Relaxed structures: amorphous SiO2/HfO2 with an oxide layer of 50% Ge and 50% Tb

Each slab has the added oxide between SiO2 below and HfO2 above. Learned potentials melted, quenched and relaxed it. DFT then relaxed only its middle, for up to 12 steps.

A slab (Ge4Hf24O110Si24Tb4), relaxed in r2SCAN:
166
Lattice="10.5 0 0 0 10.5 0 0 0 30" pbc="T T F"
O 8.882 0.385 5.375
O 0.942 1.291 5.468
O 3.593 0.827 5.602
O 0.524 9.231 5.597
O 6.196 0.616 5.687
O 0.556 6.672 5.829
Si 10.387 0.167 5.955
O 2.601 3.229 6.11
Si 7.65 1.052 6.22
Si 2.325 1.642 6.211
O 7.774 2.646 6.168
O 9.667 4.363 6.326
O 2.803 8.039 6.334
Si 1.197 8.036 6.45
O 5.389 7.23 6.517
Si 4.857 0.524 6.585
O 7.023 5.058 6.59
Si 8.195 3.984 6.947
O 4.294 5.002 6.921
Si 0.125 5.529 6.895
Si 5.708 5.776 7.178
Si 4.173 8.086 7.194
Si 2.924 4.26 7.325
O 4.696 9.592 7.287
O 10.269 0.291 7.565
O 1.544 5.079 7.555
O 7.701 0.554 7.772
O 2.305 1.253 7.814
O 4.858 1.587 7.843
O 9.619 6.216 7.989
O 0.794 8.129 8.047
O 8.339 3.732 8.543
O 8.791 8.791 8.469
Si 8.999 10.402 8.475
Si 3.509 1.893 8.721
O 3.242 3.494 8.73
O 3.883 7.493 8.688
Si 9.894 7.629 8.726
O 5.988 5.991 8.766
Si 4.907 6.757 9.704
O 9.27 0.347 9.999
Si 7.78 3.705 10.105
O 3.664 1.113 10.178
O 10.327 7.659 10.274
O 6.404 2.92 10.4
O 5.638 7.898 10.585
O 1.665 9.839 10.625
O 7.917 5.238 10.739
O 4.069 5.786 10.679
O 8.936 2.804 10.822
Si 0.968 8.426 11.139
Si 2.42 0.638 11.195
O 1.563 1.993 11.242
Si 8.952 1.28 11.293
O 2.208 7.466 11.426
Tb 5.598 1.362 11.751
O 7.644 0.695 12.018
Si 3.275 6.366 11.997
Si 5.706 8.006 12.208
Ge 8.168 5.877 12.352
O 0.103 8.85 12.438
O 10.037 1.235 12.514
Si 0.685 2.404 12.569
O 0.228 3.894 12.581
O 7.213 7.414 12.627
O 3.13 0.44 12.688
O 5.78 9.529 12.695
O 2.537 5.26 12.84
O 4.46 7.165 12.824
O 9.71 6.342 12.975
O 7.527 4.659 13.425
O 5.402 2.241 13.655
Tb 7.821 9.583 13.705
Hf 0.755 5.338 13.85
O 1.596 2.111 13.902
Si 0.515 8.65 13.996
Si 2.332 0.698 14.176
O 1.491 7.384 14.225
O 1.292 10.01 14.353
O 9.624 8.711 14.803
Ge 6.222 2.192 15.144
O 9.857 4.303 15.148
Ge 8.146 4.691 15.081
O 7.407 0.858 15.205
O 2.008 4.991 15.539
O 2.97 0.782 15.671
O 7.113 3.525 15.823
O 7.77 6.217 15.798
O 7.32 8.938 15.761
O 0.088 6.726 16.2
O 3.081 8.746 16.183
Hf 2.302 6.944 16.253
O 5.086 2.28 16.488
Hf 8.866 7.648 16.526
Tb 3.643 3.965 16.713
Si 2.632 10.128 16.842
Ge 7.521 10.397 16.819
O 3.994 6.105 17.127
Tb 0.222 4.715 17.207
O 5.94 0.114 17.506
O 1.166 10.044 17.564
O 8.688 9.379 17.769
O 7.971 1.439 17.879
O 8.718 4.288 17.901
O 1.947 3.419 17.952
O 1.616 6.526 18.049
O 3.419 10.355 18.256
Hf 6.101 2.385 18.361
O 5.266 4.196 18.374
O 8.938 6.96 18.661
O 5.601 7.936 18.712
Hf 4.94 6.102 19.021
Hf 5.161 9.79 19.098
Hf 8.594 5.038 19.625
Hf 1.617 9.985 19.585
O 5.078 1.402 19.659
Hf 8.77 1.455 19.748
O 10.216 2.701 19.726
Hf 8.964 8.704 19.711
O 10.092 10.477 19.825
Hf 1.572 3.281 19.881
O 0.258 5.109 19.912
O 3.015 8.32 19.919
O 7.332 3.062 20.039
O 3.114 5.082 19.952
Hf 1.562 6.647 19.968
O 2.29 1.367 20.147
O 6.819 5.961 20.067
O 7.272 10.034 20.104
O 0.405 8.256 20.164
O 4.784 6.604 21.232
O 4.807 9.998 21.223
O 4.772 3.121 21.437
Hf 3.809 1.354 21.675
O 8.283 8.185 21.655
O 8.255 1.319 21.759
O 2.339 3.247 21.838
O 8.316 4.81 21.754
O 2.359 9.982 21.849
Hf 3.876 4.835 21.935
O 2.372 6.606 21.912
Hf 3.785 8.325 21.897
Hf 6.751 3.069 22.126
Hf 6.751 6.572 22.125
Hf 6.751 10.07 22.129
O 5.863 4.82 22.744
O 5.861 1.319 22.751
O 10.336 3.06 22.782
O 10.336 6.565 22.785
O 5.861 8.32 22.753
O 10.335 10.064 22.794
Hf 9.273 1.318 23.498
Hf 9.275 4.818 23.486
Hf 9.273 8.318 23.494
O 2.913 1.316 23.672
Hf 1.587 3.065 23.719
O 2.916 4.82 23.67
Hf 1.588 6.566 23.721
O 2.917 8.318 23.682
Hf 1.588 10.063 23.724
O 8.059 3.067 23.845
O 8.057 6.562 23.841
O 8.056 10.064 23.851
O 0.548 1.318 24.567
O 0.548 4.813 24.558
O 0.547 8.312 24.566

A slab (Ge4Hf24O110Si24Tb4), relaxed in r2SCAN:
166
Lattice="10.5 0 0 0 10.5 0 0 0 29" pbc="T T F"
O 8.595 2.858 5.121
O 0.786 3.398 5.297
O 10.207 0.818 5.385
O 5.875 2.416 5.442
O 2.65 5.409 5.46
O 3.262 2.797 5.596
Si 10.053 2.413 5.723
O 3.583 8.041 5.669
O 1.741 9.798 5.661
O 4.184 0.282 5.881
Si 7.246 3.088 6.022
Si 2.167 3.931 6.001
Si 4.482 1.883 6.127
O 9.866 8.601 6.08
O 5.073 6.066 6.233
Si 0.245 10.005 6.196
O 7.181 4.684 6.305
Si 3.532 6.531 6.273
O 7.477 7.368 6.271
Si 3.209 9.513 6.257
Si 6.567 6.095 6.808
Si 8.673 8.107 7.104
O 10.048 2.59 7.333
O 7.49 2.323 7.431
O 2.063 4.099 7.635
O 4.572 2.184 7.716
O 2.935 6.519 7.794
O 0.291 10.341 7.786
O 3.147 9.309 7.859
O 8.343 9.506 7.898
Si 8.811 2.454 8.353
O 6.499 6.269 8.429
O 8.938 7.068 8.373
Si 2.335 5.307 8.706
Si 9.527 10.202 8.795
Si 4.599 1.696 9.245
O 8.979 1.139 9.26
O 8.921 3.763 9.294
O 4.596 0.086 9.381
O 0.972 5.655 9.442
Si 7.672 6.769 9.433
Si 3.443 9.477 9.438
O 3.485 4.992 9.796
O 3.259 2.212 10.04
O 5.929 2.071 10.114
O 9.957 9.437 10.127
O 7.29 8.12 10.245
O 2.079 9.911 10.245
O 4.032 8.265 10.352
O 7.82 5.625 10.567
Si 8.816 4.362 10.798
Si 0.862 6.048 11.001
O 0.968 7.628 11.029
Si 0.811 9.228 10.968
Si 3.593 5.059 11.41
O 10.079 5.231 11.506
O 6.982 10.471 11.469
Si 6.06 1.312 11.585
Si 3.386 2.24 11.679
Si 7.188 8.876 11.682
O 8.849 3.158 11.826
O 2.036 5.349 11.903
O 4.542 6.24 11.898
Si 4.371 7.843 11.899
O 4.465 1.036 12.013
O 4.071 3.678 12.032
O 5.799 8.409 12.42
O 0.562 9.773 12.492
O 2.079 2.074 12.579
O 8.47 8.433 12.606
O 6.596 2.336 12.664
O 3.137 8.275 12.886
Tb 0.318 3.656 13.274
Ge 8.14 2.426 13.532
Ge 10 8.715 13.506
O 0.641 7.352 13.656
O 9.83 1.741 13.752
Tb 2.61 0.363 14.103
Si 2.197 7.676 14.172
O 8.398 3.976 14.277
O 7.653 0.983 14.582
O 4.59 0.505 14.78
O 2.951 6.425 14.822
O 9.399 9.208 15.032
O 0.356 4.667 15.056
O 2.098 8.941 15.135
Ge 6.09 0.914 15.51
O 1.2 0.807 15.64
Hf 9.698 0.855 15.739
Tb 7.405 7.969 15.773
Hf 9.242 4.432 16.14
O 6.13 2.505 16.176
O 5.454 6.653 16.155
Ge 3.768 6.393 16.428
O 6.668 9.991 16.404
O 9.2 2.513 16.531
O 7.998 6.006 16.483
O 2.948 5.106 17.329
Tb 1.498 9.559 17.346
O 2.949 7.638 17.496
O 10.036 0.118 17.625
O 10.486 4.814 17.841
O 7.96 8.237 17.819
O 0.286 7.815 17.924
O 5.374 4.536 18.047
O 5.149 0.913 18.082
Hf 6.366 2.696 18.135
Hf 6.677 6.133 18.249
Hf 1.39 6.194 18.291
O 5.555 8.007 18.309
O 7.859 4.102 18.352
Hf 6.637 9.83 18.529
O 7.67 1.243 18.659
O 2.891 9.82 19.064
O 2.898 2.759 19.308
Hf 9.334 8.034 19.446
Hf 9.452 0.78 19.495
Hf 3.961 4.472 19.497
Hf 9.402 4.536 19.537
Hf 4.006 8.017 19.515
Hf 3.876 1.051 19.588
O 8.168 6.308 19.591
O 2.811 6.228 19.739
O 10.183 2.671 19.933
O 8.125 9.639 19.885
O 5.371 2.744 19.999
O 0.166 6.196 20.004
O 5.354 6.172 19.993
O 0.152 9.667 20.015
O 5.256 9.752 20.078
O 9.408 0.96 21.649
O 9.402 4.46 21.65
O 4.157 0.954 21.655
O 4.153 4.458 21.652
O 4.156 7.958 21.655
O 9.405 7.951 21.652
O 6.685 0.954 21.841
O 6.681 4.454 21.843
O 6.682 7.955 21.843
O 1.433 0.953 21.851
O 1.431 4.454 21.855
O 1.433 7.948 21.853
Hf 0.318 2.703 22.136
Hf 5.567 2.703 22.133
Hf 0.317 6.201 22.142
Hf 5.566 6.204 22.132
Hf 0.32 9.701 22.136
Hf 5.566 9.705 22.137
Hf 2.904 0.951 23.24
Hf 8.154 0.954 23.232
Hf 2.905 4.452 23.241
Hf 8.151 4.453 23.234
Hf 2.904 7.95 23.242
Hf 8.152 7.953 23.234
O 4.197 2.703 23.606
O 9.445 2.706 23.605
O 4.2 6.204 23.609
O 9.446 6.203 23.614
O 4.198 9.706 23.612
O 9.446 9.707 23.602
O 1.756 2.702 23.667
O 7.004 2.704 23.66
O 1.757 6.201 23.673
O 7.005 6.204 23.658
O 1.755 9.7 23.665
O 7.005 9.704 23.66

A slab (Ge4Hf24O110Si24Tb4), relaxed in r2SCAN:
166
Lattice="10.5 0 0 0 10.5 0 0 0 29" pbc="T T F"
O 2.804 2.815 5.233
O 8.186 3.61 5.214
O 4.209 0.537 5.444
O 5.684 2.677 5.381
O 9.304 6.249 5.471
O 7.726 0.898 5.598
O 0.268 4.088 5.554
O 0.856 7.983 5.656
Si 4.201 2.12 5.806
Si 7.235 2.443 5.889
Si 9.264 4.665 5.888
O 8.827 8.846 5.897
O 6.186 9.282 5.877
O 3.549 8.567 5.964
Si 1.425 3.113 6.125
Si 9.853 7.605 6.207
Si 4.667 9.713 6.265
Si 7.643 9.903 6.29
O 0.707 1.694 6.519
Si 2.077 8.446 6.639
O 1.689 9.894 7.244
O 4.124 2.274 7.412
O 8.797 4.752 7.442
O 7.365 2.613 7.511
O 1.978 3.761 7.51
Si 0.971 0.713 7.801
O 10.065 7.369 7.833
O 2.145 7.383 7.872
O 4.688 10.034 7.853
O 7.71 10.076 7.901
Si 2.926 2.761 8.379
Si 7.881 3.848 8.429
O 5.258 7.414 8.543
O 10.11 0.345 8.564
O 6.566 4.911 8.568
O 1.993 1.491 8.809
Si 0.854 7.152 8.837
Si 4.879 8.937 9.102
O 0.775 5.577 9.239
Si 8.696 10.446 9.172
Si 5.936 6.156 9.363
O 3.653 3.323 9.7
O 8.296 3.648 9.937
O 0.671 8.05 10.139
O 3.617 8.845 10.123
O 8.64 9.098 10.055
O 6.104 9.36 10.097
O 8.626 1.202 10.236
O 7.067 6.871 10.309
O 4.828 5.574 10.429
O 0.163 3.384 10.668
Si 0.77 4.908 10.709
Si 7.308 8.44 10.69
Si 9.196 2.624 10.813
Si 3.791 4.39 10.903
O 2.304 4.904 11.195
O 0.076 6.022 11.693
Si 0.599 7.601 11.728
Si 3.521 8.6 11.755
O 2.113 7.915 12.15
O 7.452 8.432 12.288
O 8.971 2.552 12.398
O 4.393 4.004 12.35
O 4.649 7.694 12.416
O 3.472 10.144 12.412
O 10.077 8.573 12.502
O 7.463 4.637 12.902
Tb 5.723 5.841 12.973
Si 8.695 8.685 13.33
Si 8.381 3.519 13.552
O 1.574 4.047 14.016
O 0.867 6.768 14.123
O 8.468 10.048 14.111
Ge 3.697 10.338 14.112
O 8.605 7.373 14.327
Tb 3.502 3.423 14.389
O 9.443 4.272 14.537
Ge 0.439 5.149 14.624
O 5.315 9.712 14.553
O 7.636 2.554 14.678
O 3.391 1.309 14.917
O 5.358 4.573 14.881
O 6.11 7.229 15.01
O 2.964 8.937 14.971
Ge 4.66 8.191 15.517
Tb 7.079 0.246 15.554
Si 7.646 7.229 15.613
O 3.658 6.677 15.772
Hf 1.47 7.683 15.774
Hf 6.657 3.742 16.06
O 0.082 8.89 16.287
O 5.857 1.952 16.433
O 0.456 5.72 16.356
O 7.891 5.787 16.352
O 7.807 8.503 16.599
O 3.142 3.777 16.676
O 4.906 9.138 16.998
Hf 3.729 5.51 17.474
Tb 3.977 1.889 17.586
O 8.045 3.526 17.71
O 2.318 7.513 17.704
O 7.994 0.406 17.765
O 5.453 4.254 17.783
Hf 9.405 5.306 17.785
Hf 9.39 9.147 17.869
O 0.098 0.396 18.027
O 0.079 3.581 18.005
O 3.041 10.412 18.106
O 9.98 7.201 18.228
Hf 9.316 1.972 18.385
O 4.829 7.102 18.406
Ge 3.856 8.785 18.48
O 2.453 5.34 19.066
O 7.754 5.664 19.095
O 2.433 2.098 19.254
Hf 6.617 3.815 19.393
Hf 1.159 7.205 19.408
O 7.688 8.861 19.359
Hf 1.551 0.187 19.474
Hf 6.861 0.245 19.616
O 5.38 1.854 19.557
Hf 1.36 3.719 19.579
Hf 6.488 7.167 19.55
O 7.847 2.016 19.774
O 2.496 8.778 19.784
O 0.038 9.044 19.807
O 5.193 9.196 19.792
O 0.017 5.405 19.881
O 0.032 1.968 19.991
O 5.481 5.373 20.054
O 3.469 0.215 21.498
O 8.72 0.208 21.499
O 3.466 3.704 21.495
O 8.717 3.712 21.498
O 3.471 7.209 21.494
O 8.719 7.208 21.499
O 0.746 0.208 21.696
O 5.999 0.209 21.689
O 0.744 3.709 21.694
O 5.995 3.707 21.692
O 0.747 7.207 21.688
O 5.997 7.21 21.695
Hf 4.88 1.957 21.982
Hf 10.132 1.958 21.982
Hf 4.884 5.458 21.978
Hf 10.131 5.458 21.983
Hf 4.885 8.96 21.98
Hf 10.133 8.957 21.983
Hf 2.219 0.208 23.084
Hf 7.468 0.208 23.082
Hf 2.218 3.707 23.081
Hf 7.465 3.707 23.082
Hf 2.219 7.207 23.077
Hf 7.469 7.207 23.085
O 3.513 5.457 23.448
O 3.513 8.96 23.45
O 1.07 1.959 23.51
O 3.511 1.96 23.458
O 6.319 1.957 23.508
O 8.76 1.96 23.453
O 1.072 5.461 23.507
O 6.32 5.458 23.507
O 8.762 5.46 23.457
O 1.072 8.955 23.508
O 6.322 8.962 23.51
O 8.763 8.958 23.455

A slab (Ge4Hf24O110Si24Tb4), relaxed in r2SCAN:
166
Lattice="10.5 0 0 0 10.5 0 0 0 29" pbc="T T F"
O 7.322 1.73 5.153
O 6.641 9.567 5.232
O 9.236 10.458 5.261
O 7.495 7.1 5.418
O 0.609 8.67 5.378
O 7.77 4.581 5.47
O 1.306 0.767 5.621
Si 7.697 0.242 5.705
O 10.034 6.24 5.684
O 4.83 7.526 5.82
O 2.22 6.694 5.878
Si 0.179 10.134 5.916
Si 6.352 8.117 5.964
O 3.028 2.708 6.091
Si 7.357 3.101 6.059
Si 8.454 5.959 6.061
O 4.219 4.967 6.181
Si 0.727 7.261 6.178
Si 3.73 6.478 6.445
O 5.844 3.1 6.676
Si 1.938 1.7 6.793
Si 4.263 3.494 6.847
O 8.655 2.882 6.988
O 7.672 0.173 7.339
O 6.643 8.289 7.547
O 0.143 10.117 7.546
O 0.671 2.4 7.594
O 8.443 6.073 7.694
O 0.541 7.594 7.779
O 2.887 0.908 7.88
O 3.634 6.554 8.042
Si 9.725 2.888 8.175
Si 7.491 9.409 8.348
O 3.903 3.24 8.44
Si 0.024 8.908 8.627
O 10.012 4.357 8.81
O 8.911 8.8 8.829
Si 3.626 1.742 9.076
Si 9.025 5.614 9.138
O 9.235 1.964 9.453
O 5.033 1.168 9.62
Si 3.398 6.924 9.579
O 6.743 9.742 9.679
O 4.506 8.074 9.883
O 0.735 9.571 9.924
O 9.933 6.639 9.985
O 7.711 5.362 10.081
O 1.928 7.31 10.089
O 2.667 1.674 10.382
O 3.703 5.539 10.378
Si 6.071 0.377 10.562
Si 8.826 1.647 11.004
Si 0.645 6.898 11.038
O 7.214 1.352 11.111
Si 5.226 8.305 11.323
O 9.627 0.322 11.55
Si 7.082 5.823 11.51
O 6.567 7.375 11.463
Si 0.333 9.73 11.504
O 5.403 9.892 11.681
O 5.768 4.891 11.827
Si 4.157 4.978 11.769
Si 2.698 2.111 11.93
O 0.088 8.179 11.917
O 9.016 2.938 11.956
O 3.791 3.38 11.96
O 1.026 5.694 11.969
O 4.028 7.747 12.267
O 1.31 2.526 12.496
O 1.505 10.188 12.552
O 8.069 5.418 12.729
O 3.488 1.153 13.087
Ge 8.251 3.741 13.341
O 3.707 5.467 13.284
Tb 1.019 4.357 13.588
Si 2.517 10.464 13.798
O 6.835 2.981 13.956
Ge 4.017 7.31 13.954
Tb 4.764 3.358 14.073
O 5.724 7.334 14.392
O 3.24 9.099 14.38
O 9.57 3.859 14.475
O 2.663 3.39 15.075
O 1.932 0.573 15.201
O 1.028 5.573 15.481
O 3.315 6.888 15.508
O 6.555 9.968 15.549
O 4.823 4.695 15.801
Hf 6.358 7.892 16.123
O 7.598 4.968 16.184
O 8.262 7.862 16.372
Tb 9.714 4.798 16.546
Hf 2.686 5.152 16.457
Hf 2.328 2.054 16.587
Tb 2.497 8.593 16.715
Ge 5.533 0.036 16.791
Ge 6.118 4.772 16.947
O 4.069 0.923 17.022
O 1.042 3.605 17.235
O 4.772 8.933 17.298
O 0.532 9.26 17.406
O 3.554 3.468 17.549
O 5.845 6.441 17.622
O 2.386 6.59 17.942
O 10.2 6.482 18.042
Hf 9.353 8.266 17.965
O 6.121 3.563 18.281
O 6.227 0.229 18.422
O 1.697 1.44 18.448
O 9.221 3.381 18.398
O 9.199 10.253 18.753
O 2.564 9.425 18.995
Hf 0.606 3.186 19.265
O 7.677 8.231 19.25
Hf 4.289 10.168 19.282
Hf 0.707 10.311 19.306
Hf 4.046 3.523 19.426
Hf 1.084 6.449 19.521
Hf 7.693 3.481 19.607
O 2.274 4.409 19.619
Hf 6.319 6.761 19.625
O 7.678 5.426 19.832
Hf 7.587 10.305 19.854
O 4.421 1.563 20.046
O 0.108 8.339 19.967
O 10.396 4.971 20.135
O 4.93 5.173 20.087
O 5.119 8.575 20.101
O 10.43 1.517 20.18
O 7.678 1.643 20.3
O 1.079 3.278 21.714
O 6.328 3.283 21.707
O 1.081 6.784 21.713
O 6.329 6.779 21.705
O 1.081 10.28 21.717
O 6.33 10.28 21.707
O 3.798 3.281 21.899
O 9.053 3.282 21.907
O 3.803 6.781 21.907
O 9.051 6.784 21.901
O 3.802 10.284 21.9
O 9.055 10.281 21.907
Hf 4.918 1.533 22.186
Hf 10.17 1.532 22.199
Hf 4.916 5.03 22.189
Hf 10.166 5.034 22.192
Hf 4.919 8.533 22.186
Hf 10.171 8.531 22.198
Hf 2.332 3.279 23.297
Hf 7.579 3.281 23.293
Hf 2.332 6.781 23.297
Hf 7.579 6.78 23.292
Hf 2.337 10.28 23.298
Hf 7.582 10.28 23.293
O 1.038 1.532 23.674
O 3.482 1.531 23.716
O 6.286 1.534 23.66
O 8.727 1.531 23.72
O 1.034 5.035 23.665
O 3.477 5.027 23.717
O 6.282 5.032 23.664
O 8.725 5.034 23.716
O 1.04 8.53 23.672
O 3.483 8.534 23.716
O 6.287 8.532 23.661
O 8.728 8.529 23.72

A slab (Ge4Hf24O110Si24Tb4), relaxed in r2SCAN:
166
Lattice="10.5 0 0 0 10.5 0 0 0 29" pbc="T T F"
O 2.17 0.05 5.243
O 9.89 1.242 5.202
O 4.675 0.869 5.268
O 7.197 1.579 5.445
O 4.207 8.718 5.604
O 5.341 3.475 5.723
Si 0.76 0.581 5.895
Si 3.661 10.243 5.873
Si 5.706 1.906 5.988
O 4.379 6.017 5.982
O 2.787 3.875 6.084
Si 8.631 1.666 6.195
Si 4.265 4.461 6.437
Si 4.683 7.5 6.595
O 0.191 9.733 6.602
O 1.183 1.843 6.821
O 8.65 3.185 6.784
O 0.354 4.46 6.753
O 6.298 7.531 6.856
Si 1.56 3.396 7.032
O 8.454 5.859 7.159
O 8.646 0.603 7.438
Si 9.352 4.511 7.388
O 3.704 10.429 7.498
O 5.608 1.663 7.605
Si 7.62 7.162 7.743
O 8.622 8.437 7.74
Si 9.533 9.768 7.745
O 3.813 7.754 7.95
O 4.452 4.374 8.061
Si 4.726 0.668 8.528
O 2.054 3.38 8.577
O 9.582 4.357 8.984
O 7.419 6.491 9.207
O 2.422 5.962 9.254
Si 2.966 7.471 9.284
O 1.603 8.367 9.349
O 9.99 9.698 9.345
O 5.942 0.106 9.449
Si 4.94 4.462 9.59
O 3.681 1.157 9.681
O 6.371 3.725 9.751
Si 2.183 4.442 9.806
O 5.124 6.025 9.966
O 10.031 6.847 9.968
Si 0.163 8.331 10.043
O 6.622 8.436 10.245
Si 9.872 5.224 10.312
Si 6.427 6.865 10.443
O 3.618 4.029 10.482
O 3.797 8.032 10.557
O 8.517 2.303 10.686
O 0.855 4.631 10.758
Si 6.444 9.913 10.817
O 1.303 1.562 10.879
Si 7.543 3.534 10.897
Si 2.81 1.102 11.058
O 8.519 4.86 11.147
Tb 9.837 0.857 11.426
O 0.024 8.806 11.626
O 2.687 10.06 11.707
O 7.706 10.39 11.69
Si 3.866 8.98 11.859
O 6.469 6.646 12.047
O 5.272 9.81 11.957
O 3.715 1.856 12.212
O 6.575 3.421 12.205
O 10.078 6.323 12.643
Si 10.148 7.96 12.993
O 3.853 8.036 13.166
O 1.911 4.696 13.64
O 9.729 0.541 13.802
Hf 5.593 6.804 13.808
O 8.886 8.46 13.76
O 1.624 1.491 13.915
Ge 3.384 1.59 13.896
O 8.842 3.429 13.91
Ge 0.742 5.931 13.889
O 1.077 7.712 13.92
Tb 7.495 10.117 14.007
Hf 6.878 3.537 14.076
O 3.904 3.187 14.598
O 3.9 0.165 14.705
O 6.527 5.352 14.741
O 3.933 5.948 14.685
Si 0.504 0.711 14.782
O 6.492 1.736 14.82
Si 3.086 4.591 14.83
O 6.152 8.394 14.814
Tb 3.048 8.659 15.166
O 10.43 5.52 15.418
Hf 9.628 3.699 15.616
O 1.081 9.948 15.643
O 0.174 1.972 15.892
O 2.277 4.581 16.234
O 7.551 10.381 16.314
O 7.767 3.654 16.411
O 1.832 7.543 16.74
Hf 6.516 1.448 16.842
Tb 6.339 8.613 17.041
O 4.337 7.836 17.152
Hf 1.145 5.782 17.405
O 5.121 0.195 17.462
O 5.419 3.845 17.531
Ge 6.909 4.777 17.566
O 7.295 6.507 17.641
O 10.28 3.91 17.651
O 10.139 7.304 17.687
O 10.138 0.229 17.832
Hf 0.942 9.081 17.817
O 2.207 0.415 17.929
Hf 0.891 1.917 17.855
O 7.602 1.591 18.519
O 2.317 2.999 18.591
O 2.581 5.676 18.773
O 7.718 8.915 18.851
Hf 3.827 7.308 18.999
Hf 3.898 0.127 19.052
Hf 3.996 3.879 19.076
O 7.777 4.435 19.078
Hf 8.835 7.266 19.109
O 2.448 8.812 19.143
Hf 8.697 0.126 19.15
Ge 9.41 3.887 19.309
O 4.727 1.991 19.579
O 10.151 2.224 19.556
O 10.205 5.491 19.593
O 5.028 5.628 19.601
O 10.18 8.918 19.607
O 5.021 8.998 19.6
O 3.816 0.282 21.228
O 9.066 0.279 21.222
O 3.825 3.775 21.227
O 9.076 3.768 21.223
O 3.818 7.284 21.231
O 9.07 7.278 21.224
O 1.094 0.279 21.422
O 6.344 0.278 21.424
O 1.103 3.776 21.416
O 6.353 3.777 21.416
O 1.096 7.278 21.423
O 6.345 7.279 21.425
Hf 5.231 2.029 21.711
Hf 10.482 2.028 21.708
Hf 5.236 5.526 21.712
Hf 10.487 5.524 21.707
Hf 5.229 9.03 21.716
Hf 10.481 9.029 21.709
Hf 2.565 0.28 22.813
Hf 7.817 0.277 22.809
Hf 2.569 3.776 22.81
Hf 7.82 3.773 22.807
Hf 2.567 7.278 22.813
Hf 7.82 7.276 22.809
O 1.417 2.032 23.237
O 3.86 2.029 23.185
O 6.67 2.03 23.237
O 9.11 2.023 23.182
O 1.423 5.526 23.236
O 3.863 5.527 23.181
O 6.675 5.525 23.236
O 9.114 5.523 23.175
O 1.418 9.029 23.236
O 3.858 9.034 23.189
O 6.67 9.028 23.239
O 9.11 9.028 23.179
